Relaxed point defects in Ba3Lu2O6 (I4/mmm)

Each is one defect in a periodic cell, named by the atoms that it adds and removes. Nearby atoms may have rearranged, and its site needn't be the most stable one. Unless it was free, the lattice is the bulk crystal's, which may come from another functional.

One interstitial Cu atom (Ba15CuLu10O30, atomic moments summing to 0.4 μB), loosely relaxed in r2SCAN:
56
Lattice="8.5913 -4.2956 0 -4.2956 -8.5913 0 -2.1478 -2.1478 -10.7214" pbc="T T T"
Ba 2.139 -15.002 -10.72
Ba -2.21 -10.684 -10.718
Ba 1.701 -10.725 -10.706
Ba -1.709 -6.409 -10.714
O 2.142 -4.274 -9.017
O 2.097 -12.836 -8.869
O -4.302 -10.717 -8.904
O 4.291 -10.712 -8.948
O 2.121 -8.622 -8.887
O -2.127 -8.52 -8.908
O 4.292 -6.422 -8.946
O -2.102 -4.293 -8.876
O -0.084 -10.719 -8.784
O 0.085 -6.416 -8.829
Lu -4.305 -8.585 -8.635
Lu 4.307 -8.548 -8.623
Lu -0.046 -12.89 -8.503
Lu -0.008 -8.561 -8.454
Lu 0.034 -4.255 -8.488
Ba -2.16 -10.69 -6.801
Ba 2.192 -10.72 -6.831
Ba -2.185 -6.411 -6.794
Ba 2.151 -6.438 -6.814
Ba 6.439 -6.427 -6.796
O 4.32 -8.634 -6.53
O -4.292 -8.465 -6.544
O 4.193 -4.406 -6.454
O -0.043 -8.537 -6.419
O 0.086 -4.192 -6.437
O 2.096 -10.798 -4.275
O -2.144 -10.589 -4.266
O 2.11 -6.484 -4.299
O -2.196 -6.399 -4.198
O 6.478 -6.414 -4.211
Ba -4.302 -8.558 -3.955
Ba 4.325 -8.583 -3.917
Ba -0.025 -8.539 -3.904
Ba -0.04 -4.255 -3.879
Ba 4.303 -4.29 -3.916
Lu 2.139 -6.432 -2.264
Lu 2.11 -10.735 -2.22
Lu 2.165 -2.098 -2.219
Lu -2.168 -6.449 -2.104
Lu 6.453 -6.386 -2.117
O 2.054 -8.575 -1.874
O 4.27 -6.462 -1.857
O -2.16 -4.268 -1.882
O 2.217 -4.273 -1.937
O -0.011 -10.721 -1.76
O 4.244 -10.683 -1.825
O -2.156 -8.572 -1.758
O 0.012 -6.371 -1.824
O 6.439 -4.263 -1.78
O 0.034 -2.145 -1.797
Cu 6.437 -8.563 -0.053
Ba 4.347 -4.307 -0.005

One interstitial Cu atom (Ba15CuLu10O30, charge +2, atomic moments summing to 1 μB), loosely relaxed in r2SCAN:
56
Lattice="8.5913 -4.2956 0 -4.2956 -8.5913 0 -2.1478 -2.1478 -10.7214" pbc="T T T"
Ba 2.187 -6.465 -10.717
Ba 6.453 -6.432 -10.658
O 4.289 -10.732 -9.094
O 2.143 -4.268 -9.136
O -0.028 -10.73 -9.032
O -2.161 -8.567 -8.966
O 0.036 -6.435 -8.984
O 2.171 -8.608 -8.855
O 2.137 -12.881 -8.759
O -2.136 -4.3 -8.843
O -4.293 -10.671 -8.691
Lu -0.049 -12.893 -8.581
Lu 0.003 -8.584 -8.623
O 4.299 -6.492 -8.626
Lu 0.04 -4.266 -8.585
Lu -4.285 -8.485 -8.45
Lu 4.303 -8.689 -8.43
Ba 1.831 -10.731 -6.929
Ba -1.824 -6.435 -6.94
Ba 6.46 -6.43 -6.863
Ba -2.127 -10.736 -6.797
Ba 2.11 -6.407 -6.821
O -0.031 -8.612 -6.533
O 0.124 -4.444 -6.518
O 4.125 -4.083 -6.522
O 4.343 -9.024 -6.336
O -4.257 -8.214 -6.346
Cu 4.314 -10.771 -5.388
O 2.584 -10.771 -4.376
O -2.542 -6.524 -4.371
O -2.339 -10.796 -4.199
O 2.324 -6.351 -4.227
O 6.428 -6.374 -4.192
Ba -0.019 -8.589 -3.87
Ba 4.264 -4.328 -3.923
Ba 0.032 -4.249 -3.907
Ba -4.297 -8.887 -3.768
Ba 4.306 -8.297 -3.794
Lu 2.249 -10.748 -2.276
Lu -2.245 -6.448 -2.273
Lu 2.129 -6.417 -2.169
O 0.065 -10.735 -2.119
O -0.055 -6.441 -2.064
Lu 6.444 -6.432 -2.103
Lu 2.181 -2.178 -2.139
O 2.139 -8.593 -1.904
O -2.173 -4.309 -1.923
O -2.154 -8.599 -1.783
O 4.294 -6.427 -1.723
O 2.169 -4.298 -1.73
O 6.489 -4.272 -1.734
O 0.005 -2.163 -1.701
O 4.301 -10.747 -1.602
Ba 4.289 -8.595 -0.001
Ba -0.001 -8.546 -0.029
Ba -0.025 -4.302 -0.032

One interstitial N atom (Ba15Lu10NO30, charge -3), loosely relaxed in r2SCAN:
56
Lattice="8.5913 -4.2956 0 -4.2956 -8.5913 0 -2.1478 -2.1478 -10.7214" pbc="T T T"
Ba 2.276 -10.612 -10.717
Ba 2.294 -6.584 -10.719
O -4.317 -10.823 -9.057
O 2.154 -12.896 -9.026
O 0.019 -10.674 -8.993
O -2.221 -8.571 -9.035
O 0.02 -6.447 -8.991
O 2.221 -4.316 -8.979
O 4.255 -10.836 -8.573
O 2.065 -8.561 -8.559
Lu 4.301 -8.593 -8.625
O 4.316 -6.372 -8.636
O -2.067 -4.36 -8.63
Lu 0.051 -12.816 -8.538
Lu -4.333 -8.695 -8.544
Lu -0.09 -8.557 -8.543
Lu 0.077 -4.334 -8.536
Ba -2.122 -10.766 -6.76
Ba 2.185 -10.634 -6.807
Ba 6.434 -6.52 -6.848
Ba -2.251 -6.45 -6.816
Ba 2.215 -6.445 -6.821
O -4.265 -8.879 -6.489
O -0.266 -8.614 -6.49
O 0.228 -4.261 -6.474
O 4.316 -4.108 -6.478
O 4.319 -8.633 -6.353
O 6.448 -6.412 -4.373
O -2.197 -6.701 -4.25
O 1.88 -6.501 -4.257
O -1.905 -10.772 -4.229
O 2.116 -10.521 -4.233
Ba -0.043 -8.587 -3.963
Ba -4.336 -8.713 -3.925
Ba 4.295 -8.528 -3.877
Ba -0.064 -4.289 -3.906
Ba 4.406 -4.299 -3.912
Lu 2.184 -10.661 -2.172
Lu -2.208 -6.538 -2.192
Lu 2.06 -6.422 -2.197
Lu 2.23 -2.205 -2.174
Lu 6.432 -6.458 -2.105
O 4.207 -6.387 -2.132
O -2.172 -4.387 -2.143
O 6.485 -4.221 -2.112
O 0.077 -2.19 -2.139
O 0.071 -10.783 -1.696
O 4.288 -10.743 -1.678
O -2.168 -8.678 -1.731
O 2.165 -8.526 -1.688
O -0.084 -6.445 -1.748
O 2.118 -4.313 -1.713
Ba -0.003 -8.6 -0.004
N 6.418 -6.49 -0.004
Ba 8.459 -4.446 -0.009
Ba -0.155 -4.182 -0.006

One interstitial N atom (Ba15Lu10NO30, charge -1), loosely relaxed in r2SCAN:
56
Lattice="8.5913 -4.2956 0 -4.2956 -8.5913 0 -2.1478 -2.1478 -10.7214" pbc="T T T"
Ba 6.438 -6.442 -10.705
O 2.137 -4.292 -9.074
O -0.006 -10.718 -9.004
O 4.295 -10.739 -9.046
O -0.005 -6.461 -9.004
O 2.131 -12.884 -8.854
O -2.153 -8.585 -8.944
O 2.15 -8.6 -8.87
O -2.136 -4.305 -8.889
O -4.288 -10.738 -8.799
O 4.281 -6.444 -8.785
Lu -0.043 -12.851 -8.578
Lu -4.29 -8.568 -8.558
Lu -0.003 -8.592 -8.561
Lu 0.022 -4.326 -8.559
Lu 4.298 -8.616 -8.543
Ba 6.415 -6.42 -6.879
Ba -2.168 -10.729 -6.795
Ba 2.147 -10.738 -6.796
Ba -2.145 -6.464 -6.796
Ba 2.158 -6.448 -6.804
O 4.321 -8.766 -6.486
O -0.017 -8.603 -6.493
O -4.258 -8.424 -6.507
O 0.214 -4.506 -6.518
O 4.065 -4.095 -6.543
O -1.482 -2.576 -4.389
N 5.992 -5.906 -4.329
O 2.116 -10.698 -4.222
O -2.186 -10.601 -4.214
O 2.203 -6.559 -4.207
O -2.085 -6.54 -4.24
Ba -4.378 -8.66 -3.97
Ba 4.213 -4.198 -3.966
Ba -0.013 -8.606 -3.904
Ba 4.333 -8.538 -3.932
Ba 0.097 -4.431 -3.911
Lu 2.142 -10.748 -2.157
Lu -2.157 -6.454 -2.186
Lu 6.417 -6.401 -2.221
Lu 2.116 -2.121 -2.151
Lu 2.179 -6.47 -2.143
O -2.164 -4.295 -1.874
O -0.018 -10.72 -1.804
O 4.295 -10.743 -1.773
O 2.146 -8.611 -1.755
O 0.013 -6.451 -1.794
O 2.144 -4.295 -1.839
O -2.158 -8.581 -1.678
O -0.015 -2.114 -1.688
O 4.303 -6.465 -1.64
O 6.451 -4.284 -1.615
Ba -0.013 -8.577 -0.005
Ba 4.304 -8.599 -0.009
Ba -0.012 -4.285 -0.032
Ba 4.286 -4.3 -0.009

One interstitial N atom (Ba15Lu10NO30, charge +1, atomic moments summing to 1.5 μB), loosely relaxed in r2SCAN:
56
Lattice="8.5913 -4.2956 0 -4.2956 -8.5913 0 -2.1478 -2.1478 -10.7214" pbc="T T T"
Ba -2.173 -10.71 -10.71
Ba 2.116 -10.738 -10.693
Ba -2.147 -6.436 -10.697
Ba 2.112 -6.436 -10.702
O 2.125 -4.279 -9.054
O -0.024 -10.715 -8.957
O 4.28 -10.723 -9.004
O 2.12 -8.58 -8.953
O -0.021 -6.44 -8.951
O -2.163 -8.577 -8.943
O -2.161 -4.27 -8.854
O 2.115 -12.882 -8.844
O -4.328 -10.72 -8.837
O 4.284 -6.428 -8.849
Lu -0.067 -12.838 -8.539
Lu -0.019 -8.58 -8.529
Lu 4.248 -8.605 -8.54
Lu -4.291 -8.542 -8.536
Lu 0.018 -4.312 -8.544
Ba 6.418 -6.446 -7.121
Ba -2.182 -10.71 -6.789
Ba 2.113 -10.73 -6.79
Ba -2.154 -6.421 -6.793
Ba 2.139 -6.444 -6.793
O 4.222 -8.655 -6.474
O -0.009 -8.587 -6.459
O -4.242 -8.465 -6.474
O 0.125 -4.379 -6.483
O 4.124 -4.173 -6.477
O 6.62 -7.051 -4.37
N 6.232 -5.82 -4.378
O -2.256 -10.686 -4.191
O 2.172 -10.719 -4.197
O -2.186 -6.465 -4.196
O 2.141 -6.448 -4.196
Ba 4.167 -8.696 -3.898
Ba -0.027 -8.574 -3.873
Ba -4.183 -8.428 -3.917
Ba 0.14 -4.441 -3.9
Ba 4.088 -4.101 -3.892
Lu 2.108 -10.751 -2.131
Lu 2.163 -6.456 -2.129
Lu -2.15 -6.402 -2.131
Lu 6.429 -6.435 -2.08
Lu 2.084 -2.1 -2.124
O -0.049 -10.714 -1.851
O 4.276 -10.725 -1.774
O 2.128 -8.603 -1.78
O 0.004 -6.426 -1.806
O 4.314 -6.448 -1.785
O -2.157 -4.258 -1.772
O 2.129 -4.278 -1.824
O -2.182 -8.55 -1.737
O 6.421 -4.307 -1.699
O -0.054 -2.112 -1.704
Ba 4.281 -12.847 -0.008

One interstitial N atom (Ba15Lu10NO30, charge -2, atomic moments summing to 0.9 μB), loosely relaxed in r2SCAN:
56
Lattice="8.5913 -4.2956 0 -4.2956 -8.5913 0 -2.1478 -2.1478 -10.7214" pbc="T T T"
Ba 2.231 -10.661 -10.717
Ba 2.25 -6.535 -10.72
O 2.154 -12.893 -9.027
O -4.32 -10.808 -9.047
O 0.011 -10.688 -8.971
O -2.216 -8.573 -9.025
O 0.01 -6.445 -8.994
O 2.206 -4.318 -8.956
O 4.318 -6.387 -8.695
O -2.087 -4.347 -8.682
O 4.261 -10.815 -8.59
O 2.078 -8.573 -8.612
Lu 4.299 -8.595 -8.602
Lu 0.044 -12.834 -8.541
Lu -4.331 -8.682 -8.534
Lu -0.08 -8.564 -8.544
Lu 0.058 -4.322 -8.533
Ba -2.134 -10.767 -6.764
Ba 2.156 -10.669 -6.82
Ba -2.215 -6.45 -6.827
Ba 2.204 -6.454 -6.831
Ba 6.423 -6.52 -6.818
O -4.295 -8.868 -6.476
O -0.246 -8.592 -6.491
O 0.17 -4.263 -6.469
O 4.358 -4.148 -6.477
O 4.336 -8.539 -6.438
O -2.219 -6.624 -4.253
O 1.958 -6.501 -4.257
O 6.413 -6.492 -4.287
O -1.92 -10.777 -4.233
O 2.142 -10.496 -4.249
Ba -0.029 -8.587 -3.961
Ba -4.312 -8.69 -3.909
Ba 4.305 -8.534 -3.907
Ba -0.057 -4.303 -3.894
Ba 4.361 -4.316 -3.901
Lu 2.178 -10.673 -2.189
Lu -2.2 -6.519 -2.19
Lu 2.081 -6.441 -2.194
Lu 2.221 -2.199 -2.179
Lu 6.434 -6.462 -2.123
O 4.227 -6.417 -2.055
O 6.472 -4.242 -2.121
O 0.064 -2.192 -2.1
O -2.178 -4.373 -2.047
O -2.165 -8.665 -1.76
O -0.067 -6.445 -1.772
O 0.062 -10.782 -1.707
O 4.284 -10.752 -1.692
O 2.166 -8.546 -1.683
O 2.133 -4.32 -1.722
Ba -0.004 -8.605 -0.003
N 6.434 -6.462 -0.002
Ba 8.498 -4.399 -0.009
Ba -0.108 -4.227 -0.006

One interstitial N atom (Ba15Lu10NO30, atomic moments summing to 0.7 μB), loosely relaxed in r2SCAN:
56
Lattice="8.5913 -4.2956 0 -4.2956 -8.5913 0 -2.1478 -2.1478 -10.7214" pbc="T T T"
Ba 2.127 -15.013 -10.7
Ba -2.169 -10.714 -10.718
Ba 2.13 -10.727 -10.714
Ba -2.161 -6.412 -10.719
Ba 2.109 -6.444 -10.716
O 2.119 -4.285 -9.07
O -0.03 -10.708 -8.978
O 4.276 -10.721 -9.002
O -2.165 -8.567 -8.967
O 2.122 -8.579 -8.945
O -0.02 -6.439 -8.943
O -2.163 -4.282 -8.879
O 2.116 -12.869 -8.842
O -4.318 -10.717 -8.809
O 4.278 -6.425 -8.765
Lu -0.064 -12.836 -8.551
Lu -0.022 -8.578 -8.542
Lu 4.257 -8.599 -8.534
Lu -4.296 -8.545 -8.541
Lu 0.006 -4.302 -8.544
Ba 6.421 -6.427 -6.968
Ba -2.179 -10.702 -6.792
Ba 2.123 -10.729 -6.787
Ba -2.161 -6.422 -6.792
Ba 2.126 -6.434 -6.797
O 4.219 -8.732 -6.474
O -0.017 -8.596 -6.472
O -4.215 -8.423 -6.487
O 0.156 -4.4 -6.49
O 4.062 -4.114 -6.502
O 6.593 -7.107 -4.367
N 6.255 -5.77 -4.347
O 2.157 -10.769 -4.191
O -2.214 -10.622 -4.209
O -2.169 -6.48 -4.198
O 2.135 -6.488 -4.215
Ba 4.219 -8.669 -3.89
Ba -0.02 -8.575 -3.884
Ba -4.238 -8.476 -3.925
Ba 0.076 -4.403 -3.893
Ba 4.157 -4.132 -3.923
Lu 2.158 -6.453 -2.153
Lu 6.417 -6.404 -2.18
Lu 2.117 -10.76 -2.121
Lu -2.152 -6.409 -2.131
Lu 2.095 -2.101 -2.146
O -0.04 -10.716 -1.846
O 4.279 -10.735 -1.779
O 2.128 -8.604 -1.79
O 0.003 -6.432 -1.803
O 4.296 -6.449 -1.792
O 2.126 -4.276 -1.845
O -0.046 -2.102 -1.778
O -2.176 -8.558 -1.698
O -2.163 -4.281 -1.735
O 6.422 -4.29 -1.574

One interstitial Cl atom (Ba15ClLu10O30, charge -1), loosely relaxed in r2SCAN:
56
Lattice="8.5913 -4.2956 0 -4.2956 -8.5913 0 -2.1478 -2.1478 -10.7214" pbc="T T T"
Ba 2.132 -10.767 -10.677
O 2.139 -12.912 -9.008
O -4.322 -10.8 -9.007
O 0.021 -10.715 -9.007
O -2.186 -8.571 -9.047
O 0.018 -6.47 -9.025
O 2.181 -4.34 -9.032
O -2.112 -4.372 -8.676
O 4.238 -10.791 -8.598
Lu -4.295 -8.641 -8.564
O 4.297 -6.433 -8.621
Lu 0.035 -4.333 -8.552
Lu -0.003 -12.872 -8.548
Lu -0.045 -8.594 -8.535
O 2.11 -8.597 -8.507
Lu 4.307 -8.609 -8.266
Ba 6.497 -6.463 -6.908
Ba -2.151 -10.76 -6.777
Ba 2.105 -10.762 -6.787
Ba -2.187 -6.517 -6.78
Ba 2.142 -6.416 -6.79
O -0.028 -12.675 -6.503
O -4.193 -8.764 -6.519
O -0.255 -8.625 -6.489
O 0.218 -4.32 -6.5
O 4.434 -8.611 -6.218
O 6.565 -6.099 -4.49
O -1.981 -10.79 -4.231
O 2.11 -10.604 -4.206
O -2.141 -6.719 -4.233
O 1.833 -6.491 -4.238
Ba -4.282 -8.628 -3.956
Ba -0.047 -8.603 -3.945
Ba 0.02 -4.344 -3.939
Ba 4.343 -4.231 -3.94
Ba 4.197 -8.652 -3.799
Lu 6.439 -6.437 -2.467
Lu -2.167 -6.494 -2.191
Lu 2.092 -6.443 -2.192
O 4.251 -6.408 -2.214
O -2.168 -4.327 -2.245
Lu 2.173 -2.181 -2.179
Lu 2.145 -10.72 -2.145
O 0.027 -2.185 -2.077
O 6.468 -4.26 -1.996
O 0.026 -10.781 -1.711
O 4.295 -10.731 -1.665
O -2.176 -8.646 -1.728
O 2.164 -8.557 -1.684
O -0.057 -6.421 -1.716
O 2.133 -4.317 -1.699
Ba -0.017 -8.601 -0.007
Cl 6.371 -6.515 -0.008
Ba -0.014 -4.284 0.001
Ba 4.31 -4.32 -0.009
Ba -0.033 -0.063 -0.029

One interstitial Cl atom (Ba15ClLu10O30, charge +1), loosely relaxed in r2SCAN:
56
Lattice="8.5913 -4.2956 0 -4.2956 -8.5913 0 -2.1478 -2.1478 -10.7214" pbc="T T T"
Ba -6.428 -10.742 -10.714
O 4.315 -10.762 -9.361
O -0.04 -10.816 -8.996
O 2.185 -8.694 -9.019
O 0.055 -6.484 -8.955
O 2.116 -4.318 -9.049
O 2.134 -12.91 -8.875
O 4.28 -6.552 -8.948
O -2.139 -4.298 -8.884
O -2.136 -8.597 -8.804
Lu -0.065 -12.997 -8.664
O -4.294 -10.666 -8.571
Lu 0.049 -8.666 -8.649
Lu 4.3 -8.701 -8.593
Lu 0.015 -4.295 -8.558
Lu -4.279 -8.441 -8.518
Ba -2.151 -10.813 -6.862
Ba 6.413 -6.455 -6.866
Ba 2.157 -6.467 -6.814
Ba 1.618 -10.973 -6.75
Ba -1.587 -6.636 -6.744
O 0.11 -8.718 -6.57
O 4.113 -4.389 -6.582
O -4.312 -7.892 -6.457
O 0.134 -4.453 -6.504
O 4.327 -8.243 -6.41
Cl 4.304 -10.127 -6.29
O -2.214 -10.586 -4.273
O 6.521 -6.213 -4.264
O 1.848 -10.93 -4.203
O -1.788 -6.61 -4.201
O 2.06 -6.506 -4.228
Ba 0.034 -8.656 -3.908
Ba -4.287 -8.548 -3.902
Ba 4.261 -4.361 -3.903
Ba 0.023 -4.313 -3.91
Ba 4.271 -8.516 -3.701
Lu 2.092 -10.791 -2.168
Lu -2.085 -6.461 -2.177
Lu 2.115 -6.455 -2.17
Lu 6.488 -6.412 -2.197
Lu 2.14 -2.124 -2.201
O 4.303 -10.754 -1.999
O -2.143 -4.286 -2.027
O 4.298 -6.463 -1.864
O 2.156 -4.292 -1.935
O 2.131 -8.623 -1.838
O -0.034 -10.749 -1.732
O -2.157 -8.591 -1.667
O 6.466 -4.3 -1.651
O 0.013 -2.131 -1.729
O 0.021 -6.436 -1.624
Ba 4.27 -8.65 -0.045
Ba -0.022 -8.597 -0.004
Ba 0.073 -4.277 -0.027
Ba 4.271 -4.342 -0.037

One interstitial Cl atom (Ba15ClLu10O30, atomic moments summing to 0.9 μB), loosely relaxed in r2SCAN:
56
Lattice="8.5913 -4.2956 0 -4.2956 -8.5913 0 -2.1478 -2.1478 -10.7214" pbc="T T T"
Ba 2.135 -10.761 -10.687
O 2.142 -12.903 -9.001
O -4.325 -10.795 -8.994
O 0.03 -10.719 -9.007
O -2.18 -8.578 -9.04
O 0.016 -6.47 -9.028
O 2.179 -4.342 -9.034
O -2.113 -4.355 -8.684
Lu -0.005 -12.871 -8.551
O 4.257 -10.784 -8.616
Lu -4.293 -8.641 -8.566
O 4.304 -6.438 -8.63
Lu 0.04 -4.335 -8.557
Lu -0.042 -8.595 -8.534
O 2.121 -8.6 -8.5
Lu 4.306 -8.608 -8.276
Ba 6.501 -6.463 -6.889
Ba -2.15 -10.756 -6.777
Ba 2.095 -10.781 -6.777
Ba -2.162 -6.519 -6.761
Ba 2.128 -6.401 -6.777
O -4.206 -8.755 -6.524
O -0.244 -8.624 -6.492
O 0.201 -4.33 -6.508
O 4.261 -4.093 -6.51
O 4.47 -8.612 -6.24
O 6.544 -6.09 -4.471
O -1.998 -10.788 -4.223
O 2.125 -10.622 -4.204
O -2.14 -6.723 -4.224
O 1.847 -6.481 -4.232
Ba -4.271 -8.607 -3.966
Ba 4.325 -4.227 -3.952
Ba -0.045 -8.6 -3.946
Ba 0.028 -4.359 -3.947
Ba 4.19 -8.65 -3.816
Lu 6.435 -6.434 -2.458
Lu -2.164 -6.492 -2.187
Lu 2.09 -6.444 -2.189
O 4.252 -6.411 -2.211
O -2.174 -4.321 -2.249
Lu 2.173 -2.179 -2.174
Lu 2.144 -10.72 -2.15
O 0.018 -2.178 -2.08
O 6.452 -4.267 -1.977
O 0.018 -10.783 -1.724
O 4.291 -10.732 -1.673
O -2.187 -8.646 -1.721
O 2.16 -8.564 -1.692
O -0.054 -6.426 -1.712
O 2.128 -4.315 -1.694
Ba -0.017 -8.6 -0.005
Cl 6.381 -6.519 -0.009
Ba 8.555 -4.354 -0.023
Ba -0.016 -4.296 -0.001
Ba 4.31 -4.329 -0.009

One interstitial Al atom (AlBa15Lu10O30, charge +3), loosely relaxed in r2SCAN:
56
Lattice="8.5913 -4.2956 0 -4.2956 -8.5913 0 -2.1478 -2.1478 -10.7214" pbc="T T T"
Ba -2.131 -2.168 -10.659
O 4.286 -10.734 -9.225
O 2.14 -4.274 -9.211
O -0.042 -10.744 -9.035
O -2.165 -8.552 -8.986
O 0.039 -6.436 -8.99
O 2.164 -8.635 -8.839
O -2.135 -4.321 -8.79
O 2.128 -12.879 -8.704
O -4.292 -10.648 -8.661
Lu -0.066 -12.923 -8.599
Lu -0.005 -8.591 -8.641
O 4.296 -6.532 -8.573
Lu 0.053 -4.253 -8.611
Lu -4.286 -8.441 -8.472
Lu 4.291 -8.747 -8.431
Ba -1.744 -6.435 -6.953
Ba 1.75 -10.749 -6.933
Ba 6.46 -6.431 -6.897
Ba -2.127 -10.742 -6.804
Ba 2.102 -6.415 -6.83
O -0.05 -8.623 -6.55
O 0.163 -4.461 -6.548
O 4.072 -4.072 -6.547
O 4.32 -9.322 -6.366
O -4.256 -7.958 -6.383
Al 4.318 -10.793 -5.371
O 2.853 -10.797 -4.363
O -2.809 -6.507 -4.362
O 6.428 -6.374 -4.201
O 2.335 -6.346 -4.243
O 1.924 -2.24 -4.209
Ba -0.018 -8.598 -3.863
Ba 0.028 -4.257 -3.925
Ba 4.254 -4.346 -3.943
Ba -4.299 -8.99 -3.766
Ba 4.308 -8.231 -3.819
Lu 2.29 -10.769 -2.285
Lu -2.295 -6.453 -2.279
O 0.095 -10.755 -2.238
Lu 2.101 -6.423 -2.191
Lu 2.208 -2.198 -2.155
O -0.088 -6.449 -2.139
Lu 6.438 -6.447 -2.105
O 2.139 -8.609 -1.964
O -2.202 -4.319 -1.982
O -2.157 -8.615 -1.82
O 4.281 -6.437 -1.757
O 2.181 -4.311 -1.746
O 6.509 -4.287 -1.731
O 0.011 -2.177 -1.716
O 4.299 -10.77 -1.498
Ba -0.013 -4.313 -0.071
Ba 4.261 -8.589 -0.019
Ba -0.013 -8.531 -0.032
Ba 4.334 -4.35 -0.006

One interstitial Al atom (AlBa15Lu10O30, charge +1), loosely relaxed in r2SCAN:
56
Lattice="8.5913 -4.2956 0 -4.2956 -8.5913 0 -2.1478 -2.1478 -10.7214" pbc="T T T"
O 2.205 -8.716 -9.136
O 4.315 -6.478 -9.08
O -2.166 -4.349 -9.05
O 2.181 -12.84 -8.979
O -0.056 -10.795 -9.002
O -4.299 -10.74 -9.037
O 0.078 -6.478 -8.972
O 2.147 -4.335 -8.946
O -2.155 -8.539 -8.847
Lu -0.022 -12.976 -8.654
Lu 0.048 -8.649 -8.694
Lu 4.306 -8.557 -8.663
Lu 0.009 -4.289 -8.656
Lu -4.293 -8.633 -8.416
O 4.311 -10.702 -7.974
Ba 1.583 -10.951 -6.762
Ba -2.225 -10.822 -6.834
Ba -1.552 -6.591 -6.777
Ba 6.465 -6.515 -6.765
Ba 2.2 -6.425 -6.821
O 0.129 -8.66 -6.611
O 4.26 -4.475 -6.572
O 0.038 -4.322 -6.585
O 4.251 -8.365 -6.534
O -4.334 -9.189 -6.443
Al 4.295 -10.142 -6.263
O -2.041 -10.815 -4.257
O 1.65 -10.873 -4.235
O 6.429 -6.583 -4.176
O -1.638 -6.356 -4.22
O 2.089 -6.417 -4.237
Ba 0.044 -4.244 -3.962
Ba -4.297 -8.583 -3.946
Ba 0.02 -8.621 -3.909
Ba 4.226 -4.351 -3.899
Ba 4.313 -8.413 -3.721
Lu 2.088 -10.768 -2.233
Lu -2.08 -6.42 -2.209
Lu 2.104 -6.431 -2.169
Lu 2.172 -2.139 -2.195
O 4.3 -10.698 -2.067
Lu 6.48 -6.441 -2.117
O -2.14 -8.565 -1.912
O 2.163 -8.6 -1.847
O 4.279 -6.45 -1.816
O 2.129 -4.292 -1.78
O 6.461 -4.298 -1.816
O 0.033 -2.142 -1.784
O -0.015 -10.732 -1.654
O 0.019 -6.441 -1.619
O -2.153 -4.289 -1.594
Ba 4.226 -8.669 -0.064
Ba -4.24 -8.557 -0.072
Ba 4.29 -4.315 -0.057
Ba -0.03 -8.589 -0.014
Ba 0.065 -4.306 -0.031

One interstitial Al atom (AlBa15Lu10O30, charge +2, atomic moments summing to 0.4 μB), loosely relaxed in r2SCAN:
56
Lattice="8.5913 -4.2956 0 -4.2956 -8.5913 0 -2.1478 -2.1478 -10.7214" pbc="T T T"
Ba -2.131 -2.161 -10.649
O 4.28 -10.744 -9.248
O 2.143 -4.29 -9.16
O -0.058 -10.782 -8.948
O -2.194 -8.549 -8.87
O 0.042 -6.411 -8.944
O 2.18 -8.641 -8.812
O -2.13 -4.324 -8.799
O 2.113 -12.89 -8.724
O -4.304 -10.635 -8.663
Lu -0.008 -8.595 -8.717
Lu -0.069 -12.952 -8.575
O 4.3 -6.562 -8.59
Lu 0.055 -4.24 -8.608
Lu -4.315 -8.43 -8.463
Lu 4.303 -8.769 -8.443
Ba -1.743 -6.466 -6.955
Ba 1.723 -10.727 -6.928
Ba 6.46 -6.446 -6.891
Ba -2.106 -10.735 -6.845
Ba 2.084 -6.43 -6.843
O -0.017 -8.6 -6.551
O 0.132 -4.423 -6.538
O 4.102 -4.135 -6.515
O 4.313 -9.321 -6.367
O -4.283 -7.949 -6.37
Al 4.306 -10.784 -5.379
O 2.852 -10.793 -4.376
O -2.829 -6.496 -4.379
O -2.331 -10.773 -4.226
O 2.288 -6.382 -4.238
O 6.453 -6.383 -4.22
Ba 0.021 -8.575 -3.86
Ba 4.214 -4.375 -3.913
Ba 0.091 -4.264 -3.917
Ba -4.288 -8.973 -3.768
Ba 4.278 -8.216 -3.819
Lu 2.294 -10.781 -2.292
Lu -2.311 -6.438 -2.294
O 0.107 -10.752 -2.213
O -0.11 -6.441 -2.154
Lu 2.228 -2.163 -2.161
Lu 6.461 -6.456 -2.119
Lu 2.099 -6.426 -2.113
O 2.154 -8.632 -2.013
O -2.193 -4.315 -1.98
O -2.156 -8.585 -1.85
O 4.311 -6.428 -1.815
O 2.181 -4.277 -1.836
O 6.506 -4.299 -1.734
O 0.034 -2.171 -1.722
O 4.292 -10.77 -1.494
Ba 0.006 -4.326 -0.067
Ba 4.237 -8.577 -0.019
Ba 0.013 -8.53 -0.037
Ba 4.291 -4.371 -0.012
